Relaxed crystal structures

Ni2Sc2Te5 (P4/mmm), relaxed in r2SCAN+rVV10:
{"group": "P4/mmm", "cell": {"a": 3.903, "c": 13.917}, "sites": [["Ni", "2g", 0, 0, 0.2003], ["Sc", "1c", 0.5, 0.5, 0], ["Sc", "1d", 0.5, 0.5, 0.5], ["Te", "1a", 0, 0, 0], ["Te", "2g", 0, 0, 0.3878], ["Te", "2h", 0.5, 0.5, 0.2072]]}

Ni2Sc2Te5 (R-3m), relaxed in r2SCAN+rVV10:
{"group": "R-3m", "cell": {"a": 3.936, "c": 45.607}, "sites": [["Te", "3a", 0, 0, 0], ["Te", "6c", 0, 0, 0.14], ["Te", "6c", 0, 0, 0.7459], ["Sc", "6c", 0, 0, 0.374], ["Ni", "6c", 0, 0, 0.4442]]}

Ni2Sc2Te5 (C2/m), relaxed in r2SCAN+rVV10:
{"group": "C2/m", "cell": {"a": 13.169, "b": 4.054, "c": 9.72, "beta": 115.97}, "sites": [["Te", "2a", 0, 0, 0], ["Te", "4i", 0.7929, 0, 0.2048], ["Te", "4i", 0.5878, 0, 0.4125], ["Sc", "4i", 0.3944, 0, 0.0985], ["Ni", "4i", 0.2046, 0, 0.5312]]}

Ni2Sc2Te5 (C2/m), relaxed in r2SCAN+rVV10:
{"group": "C2/m", "cell": {"a": 6.92, "b": 11.894, "c": 17.116, "beta": 89.95}, "sites": [["Te", "2a", 0, 0, 0], ["Te", "4g", 0, 0.3374, 0], ["Sc", "8j", 0.6642, 0.3339, 0.1019], ["Te", "4i", 0.3426, 0, 0.2014], ["Te", "8j", 0.3271, 0.3328, 0.2007], ["Sc", "4i", -0.0002, 0, 0.2896], ["Te", "4i", 0.6584, 0, 0.3991], ["Te", "8j", 0.6701, 0.3287, 0.3985], ["Ni", "4i", 0.3257, 0, 0.4562], ["Ni", "8j", 0.3377, 0.337, 0.4568]]}

Ni2Sc2Te5 (C2/m), relaxed in r2SCAN+rVV10:
{"group": "C2/m", "cell": {"a": 13.741, "b": 4, "c": 68.119, "beta": 91.03}, "sites": [["Te", "4i", 0.1403, 0, 0.0133], ["Te", "4i", 0.4161, 0, 0.0391], ["Te", "4i", 0.6919, 0, 0.0649], ["Te", "4i", 0.9724, 0, 0.0915], ["Te", "4i", 0.2482, 0, 0.1173], ["Te", "4i", 0.5239, 0, 0.1431], ["Te", "4i", 0.8046, 0, 0.1696], ["Te", "4i", 0.0806, 0, 0.1953], ["Te", "4i", 0.3559, 0, 0.2214], ["Te", "4i", 0.634, 0, 0.2474], ["Te", "4i", 0.9076, 0, 0.2745], ["Te", "4i", 0.1813, 0, 0.2995], ["Te", "4i", 0.4549, 0, 0.3247], ["Te", "4i", 0.7134, 0, 0.3483], ["Te", "4i", 0.0008, 0, 0.3714], ["Te", "4i", 0.2596, 0, 0.3952], ["Te", "4i", 0.5491, 0, 0.4179], ["Te", "4i", 0.8069, 0, 0.442], ["Te", "4i", 0.0967, 0, 0.4646], ["Te", "4i", 0.3555, 0, 0.4888], ["Sc", "4i", 0.7787, 0, 0.0261], ["Sc", "4i", 0.0535, 0, 0.0521], ["Sc", "4i", 0.6107, 0, 0.1043], ["Sc", "4i", 0.8857, 0, 0.1303], ["Sc", "4i", 0.4427, 0, 0.1825], ["Sc", "4i", 0.7181, 0, 0.2084], ["Sc", "4i", 0.2715, 0, 0.2608], ["Sc", "4i", 0.5476, 0, 0.2857], ["Ni", "4i", 0.2781, 0, 0.3312], ["Ni", "4i", 0.8933, 0, 0.3417], ["Ni", "4i", 0.8224, 0, 0.3774], ["Ni", "4i", 0.4385, 0, 0.3889], ["Ni", "4i", 0.37, 0, 0.4245], ["Ni", "4i", 0.9859, 0, 0.4355], ["Ni", "4i", 0.9178, 0, 0.4711], ["Ni", "4i", 0.534, 0, 0.4821]]}

Ni2Sc2Te5 (Cm), relaxed in r2SCAN+rVV10:
{"group": "Cm", "cell": {"a": 7.023, "b": 12.21, "c": 30.935, "beta": 90.33}, "sites": [["Te", "2a", 0.3333, 0, 0], ["Te", "4b", 0.3319, 0.333, 0.0001], ["Te", "2a", 0.6671, 0, 0.0884], ["Te", "4b", 0.6672, 0.3333, 0.0887], ["Te", "2a", 0.3355, 0, 0.1724], ["Te", "4b", 0.3366, 0.3335, 0.1724], ["Te", "2a", 0.6715, 0, 0.2564], ["Te", "4b", 0.6715, 0.3333, 0.2563], ["Te", "2a", 0.3366, 0, 0.3437], ["Te", "4b", 0.3428, 0.3348, 0.3436], ["Te", "2a", 0.6783, 0, 0.4522], ["Te", "4b", 0.6741, 0.3353, 0.4528], ["Te", "2a", 0.0049, 0, 0.562], ["Te", "4b", 0.0055, 0.3342, 0.562], ["Te", "2a", 0.3359, 0, 0.6714], ["Te", "4b", 0.3362, 0.3339, 0.6713], ["Te", "2a", 0.6671, 0, 0.7807], ["Te", "4b", 0.6671, 0.334, 0.7807], ["Te", "2a", -0.0048, 0, 0.8905], ["Te", "4b", -0.0014, 0.3346, 0.89], ["Ni", "2a", 0.0086, 0, 0.0431], ["Ni", "4b", -0.0053, 0.329, 0.0435], ["Ni", "2a", 0.0003, 0, 0.1298], ["Ni", "4b", 0.0025, 0.3341, 0.1302], ["Ni", "2a", 0.0037, 0, 0.2146], ["Ni", "4b", 0.0041, 0.3334, 0.2149], ["Ni", "2a", 0.0054, 0, 0.3016], ["Ni", "4b", 0.006, 0.3336, 0.3017], ["Sc", "4b", 0.0085, 0.3334, 0.3994], ["Sc", "4b", 0.3398, 0.3331, 0.5076], ["Sc", "4b", 0.6706, 0.3336, 0.6166], ["Sc", "4b", 0.0018, 0.3336, 0.7258], ["Sc", "4b", 0.3327, 0.3334, 0.8349], ["Sc", "4b", 0.6637, 0.3337, 0.9438]]}

Ni2Sc2Te5 (P21/m), relaxed in r2SCAN+rVV10:
{"group": "P2_1/m", "cell": {"a": 5.849, "b": 3.944, "c": 80.653, "beta": 90.5}, "sites": [["Te", "2e", 0.2816, 0.25, 0.0113], ["Te", "2e", 0.7254, 0.75, 0.0342], ["Te", "2e", 0.2877, 0.25, 0.0568], ["Te", "2e", 0.7296, 0.75, 0.0795], ["Te", "2e", 0.2874, 0.25, 0.1026], ["Te", "2e", 0.7251, 0.75, 0.1242], ["Te", "2e", 0.283, 0.25, 0.1483], ["Te", "2e", 0.7192, 0.75, 0.1704], ["Te", "2e", 0.2187, 0.25, 0.1946], ["Te", "2e", 0.7141, 0.75, 0.2235], ["Te", "2e", 0.2197, 0.25, 0.2503], ["Te", "2e", 0.7226, 0.75, 0.2755], ["Te", "2e", 0.2259, 0.25, 0.3024], ["Te", "2e", 0.7292, 0.75, 0.3294], ["Te", "2e", 0.2322, 0.25, 0.3545], ["Te", "2e", 0.7355, 0.75, 0.3815], ["Te", "2e", 0.2388, 0.25, 0.4084], ["Te", "2e", 0.7418, 0.75, 0.4335], ["Te", "2e", 0.2452, 0.25, 0.4605], ["Te", "2e", 0.7485, 0.75, 0.4875], ["Ni", "2e", 0.0109, 0.75, 0.0113], ["Ni", "2e", 0.9956, 0.25, 0.0341], ["Ni", "2e", 0.0173, 0.75, 0.0569], ["Ni", "2e", 0.9999, 0.25, 0.0795], ["Ni", "2e", 0.0182, 0.75, 0.1024], ["Ni", "2e", 0.9968, 0.25, 0.1252], ["Ni", "2e", 0.0157, 0.75, 0.147], ["Ni", "2e", 0.9813, 0.25, 0.1689], ["Sc", "2e", 0.7238, 0.25, 0.198], ["Sc", "2e", 0.7199, 0.25, 0.2495], ["Sc", "2e", 0.2227, 0.75, 0.2764], ["Sc", "2e", 0.2291, 0.75, 0.3284], ["Sc", "2e", 0.7323, 0.25, 0.3554], ["Sc", "2e", 0.7387, 0.25, 0.4075], ["Sc", "2e", 0.2419, 0.75, 0.4344], ["Sc", "2e", 0.2484, 0.75, 0.4865]]}

Ni2Sc2Te5 (C2/m), relaxed in r2SCAN+rVV10:
{"group": "C2/m", "cell": {"a": 13.589, "b": 3.927, "c": 9.411, "beta": 105.61}, "sites": [["Te", "2a", 0, 0, 0], ["Te", "4i", 0.3178, 0, 0.1966], ["Te", "4i", 0.6128, 0, 0.3931], ["Sc", "4i", 0.66, 0, 0.1065], ["Ni", "4i", 0.2266, 0, 0.3993]]}

Ni2Sc2Te5 (P-1), relaxed in r2SCAN+rVV10:
{"group": "P-1", "cell": {"a": 8.139, "b": 10.699, "c": 11.394, "alpha": 74.68, "beta": 89.84, "gamma": 78.95}, "sites": [["Ni", "2i", 0.2409, -0.0003, 0.1163], ["Ni", "2i", 0.2398, 0.0001, 0.8827], ["Ni", "2i", 0.9523, 0.1882, 0.0669], ["Ni", "2i", 0.9523, 0.1892, 0.838], ["Te", "2i", 0.206, 0.2043, 0.9483], ["Te", "2i", 0.6907, 0.2049, 0.9496], ["Te", "2i", 0.0007, 0.0009, 0.2486], ["Te", "2i", 0.499, 0.0039, 0.2325], ["Te", "2i", 0.9192, 0.3906, 0.1456], ["Te", "2i", 0.3955, 0.3868, 0.1502], ["Te", "2i", 0.9023, 0.3947, 0.6549], ["Te", "2i", 0.4014, 0.3954, 0.6541], ["Te", "2i", 0.2005, 0.1963, 0.4541], ["Te", "2i", 0.7016, 0.1956, 0.454], ["Sc", "2i", 0.3884, 0.4322, 0.8963], ["Sc", "1b", 0, 0, 0.5], ["Sc", "1f", 0.5, 0, 0.5], ["Sc", "2i", 0.9007, 0.4005, 0.3945], ["Sc", "2i", 0.3969, 0.4038, 0.3941]]}

Ni2Sc2Te5 (R-3m), relaxed in r2SCAN+rVV10:
{"group": "R-3m", "cell": {"a": 4.02, "c": 193.214}, "sites": [["Ni", "6c", 0, 0, 0.013], ["Ni", "6c", 0, 0, 0.0265], ["Ni", "6c", 0, 0, 0.0392], ["Ni", "6c", 0, 0, 0.3802], ["Sc", "6c", 0, 0, 0.4101], ["Sc", "6c", 0, 0, 0.43], ["Sc", "6c", 0, 0, 0.4634], ["Sc", "6c", 0, 0, 0.4833], ["Te", "6c", 0, 0, 0.0518], ["Te", "6c", 0, 0, 0.0867], ["Te", "6c", 0, 0, 0.1219], ["Te", "6c", 0, 0, 0.1582], ["Te", "6c", 0, 0, 0.1933], ["Te", "6c", 0, 0, 0.2285], ["Te", "6c", 0, 0, 0.2647], ["Te", "6c", 0, 0, 0.3135], ["Te", "6c", 0, 0, 0.3399], ["Te", "6c", 0, 0, 0.3673]]}
